Relaxed point defects in La3ScO6 (R-3)

Each is one defect in a periodic cell, named by the atoms that it adds and removes. Nearby atoms may have rearranged, and its site needn't be the most stable one. Unless it was free, the lattice is the bulk crystal's, which may come from another functional.

One interstitial Co atom (CoLa18O36Sc6, charge +3), loosely relaxed in r2SCAN:
61
Lattice="5.0038 -8.6668 0 -5.0038 -8.6668 0 0 0 -11.4247" pbc="T T T"
Sc -5.003 -8.666 -11.283
O -1.254 -12.923 -10.693
O 1.809 -11.958 -10.694
O -0.554 -9.789 -10.694
La 1.049 -8.041 -9.972
La -2.49 -5.554 -9.97
La 1.435 -3.738 -9.973
Sc 0 -11.558 -9.615
O 3.509 -8.42 -9.61
O -4.042 -7.494 -9.603
O 0.537 -1.417 -9.606
La -1.012 -14.736 -9.151
La 3.257 -10.837 -9.157
La -2.244 -9.096 -9.152
O -0.927 -7.153 -8.972
O 1.654 -5.889 -8.966
O -0.731 -4.287 -8.968
O 0.74 -13.26 -8.489
O -1.848 -11.349 -8.488
O 1.105 -10.063 -8.489
Co -5.003 -8.666 -8.293
Sc -0.001 -5.778 -7.629
O -0.529 -15.836 -7.069
O 3.971 -9.874 -7.073
O -3.443 -8.958 -7.073
O 0.645 -7.342 -6.314
O -1.678 -5.56 -6.319
O 1.031 -4.441 -6.312
La 0.961 -13.888 -6.213
La -2.503 -11.222 -6.214
La 1.54 -9.558 -6.212
Sc 0.001 -0.001 -5.578
O -1.043 -12.924 -5.233
O 1.708 -11.776 -5.226
O -0.662 -9.974 -5.233
La -1.511 -7.725 -5.248
La 2.443 -6.12 -5.248
La -0.926 -3.503 -5.247
O 3.14 -8.385 -4.632
O -3.823 -7.195 -4.631
O 0.684 -1.759 -4.633
Sc 0.001 -11.557 -3.899
O -1.187 -7.27 -2.996
O 1.884 -6.061 -2.997
O -0.697 -4.007 -2.994
O 0.619 -13.16 -2.593
O -1.701 -11.291 -2.599
O 1.081 -10.219 -2.595
La 2.556 -8.324 -2.316
La -3.486 -6.72 -2.315
La 0.927 -2.288 -2.318
Sc -0.001 -5.779 -1.908
La -1.557 -13.467 -1.513
La 2.435 -11.952 -1.511
La -0.875 -9.255 -1.511
O -0.629 -15.747 -1.039
O 3.945 -10.005 -1.038
O -3.311 -8.917 -1.034
O 0.776 -7.537 -0.842
O -1.91 -5.572 -0.841
O 1.135 -4.228 -0.842

One interstitial Co atom (CoLa18O36Sc6, charge +1, atomic moments summing to 2 μB), loosely relaxed in r2SCAN:
61
Lattice="5.0038 -8.6668 0 -5.0038 -8.6668 0 0 0 -11.4247" pbc="T T T"
Sc -5.002 -8.666 -11.335
O -1.208 -12.975 -10.666
O 1.831 -11.898 -10.668
O -0.621 -9.805 -10.669
La 0.993 -8.064 -9.975
La -2.481 -5.499 -9.968
La 1.485 -3.779 -9.971
O 3.391 -8.424 -9.905
O -3.991 -7.397 -9.889
O 0.595 -1.514 -9.888
Sc 0 -11.559 -9.578
La -0.986 -14.85 -9.116
La 3.337 -10.759 -9.12
La -2.353 -9.06 -9.123
O -0.979 -7.129 -8.944
O 1.66 -5.95 -8.939
O -0.682 -4.254 -8.945
O 0.732 -13.276 -8.467
O -1.856 -11.331 -8.465
O 1.121 -10.06 -8.465
Co -4.996 -8.674 -8.258
Sc -0.001 -5.779 -7.626
O -0.666 -15.67 -6.872
O 3.898 -10.062 -6.882
O -3.24 -8.926 -6.88
O 0.642 -7.352 -6.316
O -1.685 -5.548 -6.321
O 1.04 -4.436 -6.317
La 0.938 -13.879 -6.184
La -2.485 -11.21 -6.178
La 1.546 -9.584 -6.18
Sc 5.002 -8.666 -5.597
La -1.54 -7.735 -5.281
La 2.468 -6.13 -5.282
La -0.924 -3.47 -5.279
O -1.043 -12.906 -5.168
O 1.695 -11.788 -5.162
O -0.646 -9.976 -5.169
O 3.122 -8.396 -4.609
O -3.827 -7.174 -4.612
O 0.702 -1.762 -4.615
Sc 0 -11.557 -3.855
O -1.177 -7.272 -3.001
O 1.884 -6.056 -2.999
O -0.702 -4.012 -3
O 0.63 -13.148 -2.555
O -1.695 -11.308 -2.561
O 1.063 -10.217 -2.556
La 2.557 -8.32 -2.311
La -3.476 -6.727 -2.32
La 0.92 -2.29 -2.324
Sc 0 -5.779 -1.924
La -1.545 -13.494 -1.504
La 2.453 -11.924 -1.507
La -0.905 -9.254 -1.505
O -0.632 -15.753 -1.182
O 3.956 -10.013 -1.177
O -3.312 -8.909 -1.174
O 0.736 -7.536 -0.846
O -1.892 -5.54 -0.845
O 1.152 -4.256 -0.846

One interstitial Co atom (CoLa18O36Sc6, charge -1), loosely relaxed in r2SCAN:
61
Lattice="5.0038 -8.6668 0 -5.0038 -8.6668 0 0 0 -11.4247" pbc="T T T"
O 1.839 -11.885 -10.658
O -1.164 -13.129 -10.552
O -0.74 -9.835 -10.607
O 0.673 -1.646 -10.385
O 3.296 -8.401 -10.203
O -3.976 -7.337 -10.165
La 0.887 -8.102 -9.929
La -2.477 -5.469 -9.94
La 1.571 -3.838 -9.892
Sc -0.015 -11.583 -9.528
La 3.466 -10.651 -9.286
La -2.638 -9.073 -9.073
La -0.904 -15.109 -8.982
O -0.619 -4.28 -9.008
O -1.071 -7.156 -8.885
O 1.715 -6.061 -8.867
O 1.167 -10.075 -8.505
O 0.733 -13.344 -8.435
O -1.797 -11.315 -8.411
Sc -0.002 -5.786 -7.62
Co 0.29 -1.162 -7.15
O 3.625 -10.529 -6.971
O -3.07 -8.839 -6.722
O -0.692 -15.43 -6.631
O 0.665 -7.375 -6.333
O -1.648 -5.514 -6.312
O 1.057 -4.473 -6.294
La 1.536 -9.637 -6.2
La 0.966 -13.767 -6.129
La -2.479 -11.177 -6.128
Sc 0.066 -17.108 -5.408
La -1.466 -7.703 -5.266
La 2.451 -6.094 -5.253
La -0.871 -3.465 -5.237
O -1.042 -12.874 -5.056
O -0.6 -9.96 -5.088
O 1.711 -11.76 -5.015
O 3.1 -8.429 -4.636
O -3.71 -6.997 -4.56
O 0.713 -1.697 -4.464
Sc -0.014 -11.534 -3.782
O -1.12 -7.264 -2.963
O 1.888 -6.043 -2.947
O -0.679 -4.037 -2.925
O 0.638 -13.114 -2.469
O -1.686 -11.323 -2.463
O 1.023 -10.205 -2.461
La 2.5 -8.321 -2.331
La -3.408 -6.665 -2.279
La 0.933 -2.326 -2.227
Sc 0.028 -5.781 -1.864
La 2.463 -11.908 -1.503
O -0.632 -15.76 -1.382
La -1.515 -13.522 -1.43
La -0.943 -9.251 -1.444
O 3.909 -9.992 -1.317
O -3.319 -8.861 -1.343
O 0.701 -7.552 -0.796
O -1.848 -5.514 -0.796
O 1.202 -4.342 -0.765
Sc -0.01 -17.303 -0.05

One interstitial Co atom (CoLa18O36Sc6, charge -3), relaxed in r2SCAN:
61
Lattice="5.0038 -8.6668 0 -5.0038 -8.6668 0 0 0 -11.4247" pbc="T T T"
O 1.952 -11.896 -10.671
O 0.746 -1.658 -10.715
O -1.113 -13.094 -10.583
O -0.662 -9.865 -10.648
O 3.335 -8.403 -10.234
O -3.956 -7.386 -10.192
La -2.419 -5.511 -10.004
La 0.923 -8.132 -9.919
La 1.6 -3.76 -9.789
Sc 0.091 -11.592 -9.541
La 3.614 -10.657 -9.199
La -0.892 -15.08 -9.089
La -2.66 -9.167 -9.082
O -0.607 -4.406 -9.09
O -1.031 -7.213 -8.863
O 1.744 -6.065 -8.852
O 0.819 -13.414 -8.493
O 1.285 -10.079 -8.501
O -1.502 -11.368 -8.333
Sc -0.002 -5.796 -7.628
Co 0.338 -1.831 -7.6
O -0.688 -15.523 -6.784
O -2.98 -8.777 -6.673
O 3.719 -10.089 -6.622
O 0.66 -7.37 -6.336
O -1.662 -5.488 -6.334
La 0.958 -13.821 -6.176
La -2.52 -11.161 -6.204
La 1.516 -9.602 -6.175
O 1.036 -4.518 -6.235
Sc -4.955 -8.652 -5.721
La -1.492 -7.698 -5.279
La 2.498 -6.111 -5.285
La -0.88 -3.419 -5.26
O -1.014 -12.902 -5.091
O 1.689 -11.785 -5.054
O -0.614 -9.942 -5.053
O -3.807 -7.043 -4.654
O 3.044 -8.334 -4.612
O 0.663 -1.661 -4.473
Sc -0.041 -11.536 -3.815
O -1.132 -7.244 -2.98
O 1.859 -6.001 -2.978
O -0.693 -4.007 -2.946
O 0.611 -13.083 -2.473
O -1.7 -11.314 -2.464
O 1.005 -10.191 -2.484
La 2.484 -8.28 -2.364
La -3.464 -6.647 -2.405
La 0.916 -2.303 -2.202
Sc 0.011 -5.749 -1.873
La 2.452 -11.888 -1.499
La -0.954 -9.216 -1.469
O -3.314 -8.792 -1.468
O -0.647 -15.71 -1.409
La -1.56 -13.499 -1.428
O 3.878 -9.947 -1.425
O -1.889 -5.515 -0.874
O 0.678 -7.528 -0.791
O 1.176 -4.341 -0.776
Sc 0 -17.29 -0.11

One interstitial Co atom (CoLa18O36Sc6, charge -2, atomic moments summing to 0.4 μB), loosely relaxed in r2SCAN:
61
Lattice="5.0038 -8.6668 0 -5.0038 -8.6668 0 0 0 -11.4247" pbc="T T T"
O 1.855 -11.88 -10.652
O -0.74 -9.852 -10.618
O -1.156 -13.137 -10.535
O 0.685 -1.654 -10.481
O 3.272 -8.411 -10.322
O -3.978 -7.339 -10.193
La 0.89 -8.122 -9.933
La -2.471 -5.458 -9.938
La 1.59 -3.852 -9.847
Sc 0.006 -11.6 -9.521
La 3.524 -10.635 -9.255
La -2.675 -9.102 -9.083
O -0.6 -4.321 -9.02
La -0.902 -15.202 -8.928
O -1.081 -7.185 -8.875
O 1.724 -6.098 -8.852
O 1.183 -10.074 -8.51
O 0.739 -13.373 -8.437
O -1.744 -11.319 -8.385
Sc 0 -5.813 -7.616
Co 0.208 -1.148 -7.207
O 3.553 -10.654 -6.928
O -3.122 -8.839 -6.754
O -0.689 -15.314 -6.575
O 0.655 -7.375 -6.305
O -1.644 -5.531 -6.314
O 1.075 -4.502 -6.307
La 1.566 -9.635 -6.214
La 0.977 -13.726 -6.113
La -2.479 -11.168 -6.14
Sc 0.035 -17.09 -5.448
La -1.494 -7.725 -5.28
La -0.847 -3.472 -5.251
La 2.453 -6.077 -5.231
O -0.593 -9.952 -5.079
O -1.048 -12.845 -5.015
O 1.72 -11.75 -4.947
O 3.094 -8.411 -4.633
O -3.704 -6.978 -4.582
O 0.724 -1.691 -4.463
Sc -0.015 -11.515 -3.762
O -1.112 -7.247 -2.984
O 1.88 -6.023 -2.93
O -0.671 -4.035 -2.911
O 0.635 -13.095 -2.435
O -1.684 -11.319 -2.429
O 1.017 -10.19 -2.424
La 2.491 -8.302 -2.322
La -3.405 -6.645 -2.313
La 0.94 -2.323 -2.214
Sc 0.027 -5.768 -1.847
La 2.47 -11.901 -1.489
O -0.619 -15.748 -1.433
La -1.517 -13.525 -1.399
O 3.914 -9.981 -1.383
La -0.957 -9.231 -1.447
O -3.315 -8.835 -1.389
O 0.679 -7.545 -0.792
O -1.854 -5.515 -0.799
O 1.203 -4.346 -0.738
Sc -0.011 -17.287 -0.091

One interstitial Co atom (CoLa18O36Sc6, atomic moments summing to 1 μB), loosely relaxed in r2SCAN:
61
Lattice="5.0038 -8.6668 0 -5.0038 -8.6668 0 0 0 -11.4247" pbc="T T T"
O -1.167 -13.033 -10.572
O 1.845 -11.834 -10.614
O -0.735 -9.773 -10.571
O 3.31 -8.348 -10.184
O 0.676 -1.542 -10.248
O -3.967 -7.297 -10.102
La 0.896 -8.043 -9.942
La -2.474 -5.428 -9.918
La 1.567 -3.784 -9.888
Sc -0.01 -11.536 -9.501
La 3.437 -10.557 -9.277
La -0.943 -15.009 -9.056
La -2.577 -9.023 -9.042
O -1.078 -7.125 -8.895
O 1.669 -6.006 -8.899
O -0.646 -4.187 -8.847
O 1.201 -10.033 -8.473
O 0.713 -13.307 -8.422
O -1.808 -11.263 -8.399
Sc -0.019 -5.809 -7.578
Co -0.068 -3.014 -7.321
O 3.955 -10.106 -6.924
O -0.692 -15.551 -6.762
O -3.076 -8.91 -6.723
O 1.085 -4.446 -6.386
O 0.667 -7.389 -6.311
La 1.585 -9.624 -6.181
O -1.672 -5.603 -6.227
La 0.942 -13.875 -6.138
La -2.453 -11.205 -6.107
Sc -4.95 -8.67 -5.672
La 2.479 -6.143 -5.279
La -1.496 -7.765 -5.231
O -1.024 -12.918 -5.077
O 1.697 -11.789 -5.081
O -0.571 -9.989 -5.119
La -0.982 -3.555 -5.081
O 3.127 -8.427 -4.659
O -3.824 -7.174 -4.611
O 0.691 -1.749 -4.561
Sc 0.014 -11.549 -3.795
O 1.881 -6.042 -2.974
O -1.147 -7.258 -2.943
O -0.686 -4.035 -2.847
O 0.653 -13.116 -2.492
O -1.681 -11.307 -2.505
O 1.051 -10.208 -2.486
La 2.542 -8.313 -2.342
La -3.443 -6.682 -2.334
La 0.945 -2.292 -2.267
Sc 0.023 -5.784 -1.829
La -1.534 -13.503 -1.457
La 2.448 -11.904 -1.444
La -0.925 -9.246 -1.442
O -0.624 -15.732 -1.345
O 3.94 -9.991 -1.268
O -3.31 -8.859 -1.319
O 0.724 -7.549 -0.811
O -1.868 -5.514 -0.768
O 1.2 -4.297 -0.764
Sc 0.024 -17.265 -0.021

One interstitial Co atom (CoLa18O36Sc6, charge +2, atomic moments summing to 2.9 μB), loosely relaxed in r2SCAN:
61
Lattice="5.0038 -8.6668 0 -5.0038 -8.6668 0 0 0 -11.4247" pbc="T T T"
Sc -0.001 -0.002 -11.298
O -1.232 -12.97 -10.672
O 1.815 -11.94 -10.69
O -0.578 -9.809 -10.692
La 1.031 -8.054 -9.977
La -2.49 -5.546 -9.979
La 1.453 -3.768 -9.982
O 3.441 -8.431 -9.751
O 0.58 -1.508 -9.803
O -4.013 -7.447 -9.736
Sc 0.002 -11.572 -9.598
La 3.284 -10.83 -9.175
La -2.273 -9.101 -9.176
La -1.009 -14.781 -9.12
O -0.955 -7.154 -8.961
O -0.713 -4.283 -8.963
O 1.654 -5.931 -8.949
O 0.738 -13.273 -8.477
O -1.849 -11.342 -8.478
O 1.116 -10.08 -8.486
Co 0.029 -0.056 -8.225
Sc -0.005 -5.782 -7.628
O 3.926 -9.968 -6.98
O -3.329 -8.911 -6.972
O -0.656 -15.669 -6.884
O 0.641 -7.346 -6.317
O -1.683 -5.549 -6.32
O 1.035 -4.427 -6.327
La 0.943 -13.873 -6.184
La -2.497 -11.202 -6.195
La 1.544 -9.567 -6.204
Sc -0.011 -17.309 -5.542
La -1.53 -7.727 -5.278
La 2.462 -6.123 -5.281
La -0.925 -3.476 -5.274
O -1.051 -12.891 -5.196
O 1.701 -11.768 -5.191
O -0.653 -9.968 -5.202
O 3.132 -8.4 -4.605
O -3.826 -7.188 -4.604
O 0.69 -1.746 -4.616
Sc -0.003 -11.546 -3.879
O -1.179 -7.269 -3.008
O 1.895 -6.057 -2.997
O -0.693 -4.002 -3.008
O 0.624 -13.153 -2.582
O -1.699 -11.292 -2.577
O 1.073 -10.217 -2.571
La 2.557 -8.314 -2.311
La -3.475 -6.722 -2.308
La 0.924 -2.285 -2.308
Sc 0.009 -5.779 -1.928
La -1.546 -13.481 -1.518
La 2.447 -11.944 -1.524
La -0.886 -9.249 -1.522
O -0.628 -15.75 -1.108
O 3.944 -10.008 -1.103
O -3.305 -8.903 -1.092
O 1.148 -4.245 -0.853
O 0.755 -7.531 -0.844
O -1.895 -5.557 -0.848

One interstitial Co atom (CoLa18O36Sc6, charge +4, atomic moments summing to 1 μB), loosely relaxed in r2SCAN:
61
Lattice="5.0038 -8.6668 0 -5.0038 -8.6668 0 0 0 -11.4247" pbc="T T T"
Sc -0.001 -0.002 -11.283
O -1.268 -12.904 -10.703
O 1.8 -11.979 -10.703
O -0.53 -9.784 -10.701
La 1.061 -8.029 -9.975
La -2.487 -5.568 -9.972
La 1.421 -3.735 -9.98
Sc -0.001 -11.558 -9.623
O 0.526 -1.4 -9.568
O 3.536 -8.422 -9.543
O -4.054 -7.523 -9.523
La -1.025 -14.698 -9.184
La 3.226 -10.866 -9.196
La -2.201 -9.107 -9.186
O -0.915 -7.161 -8.979
O 1.654 -5.873 -8.972
O -0.748 -4.293 -8.975
O 0.732 -13.264 -8.501
O -1.848 -11.338 -8.497
O 1.112 -10.068 -8.498
Co 0.011 -0.026 -8.26
Sc -0.002 -5.777 -7.625
O -0.492 -15.884 -7.127
O 4.005 -9.834 -7.116
O -3.483 -8.964 -7.106
O 0.644 -7.34 -6.314
O -1.678 -5.563 -6.319
O 1.026 -4.437 -6.311
La 0.969 -13.878 -6.224
La -2.496 -11.231 -6.221
La 1.525 -9.556 -6.22
Sc -5.002 -8.663 -5.523
O -1.046 -12.925 -5.257
O -0.659 -9.97 -5.254
O 1.709 -11.775 -5.249
La -1.497 -7.711 -5.225
La 2.422 -6.109 -5.228
La -0.93 -3.524 -5.226
O 3.142 -8.382 -4.644
O -3.828 -7.196 -4.637
O 0.676 -1.751 -4.64
Sc 0.003 -11.557 -3.911
O -1.188 -7.265 -2.986
O 1.878 -6.064 -2.991
O -0.692 -4.009 -2.987
O 0.617 -13.162 -2.609
O -1.704 -11.288 -2.62
O 1.085 -10.217 -2.615
La 2.552 -8.324 -2.308
La -3.484 -6.714 -2.304
La 0.933 -2.286 -2.309
Sc -0.002 -5.779 -1.894
La -1.56 -13.458 -1.523
La 2.429 -11.958 -1.521
La -0.87 -9.26 -1.521
O -0.626 -15.739 -0.992
O 3.935 -10.002 -0.999
O -3.309 -8.916 -0.994
O 0.783 -7.541 -0.836
O -1.915 -5.578 -0.832
O 1.131 -4.22 -0.838
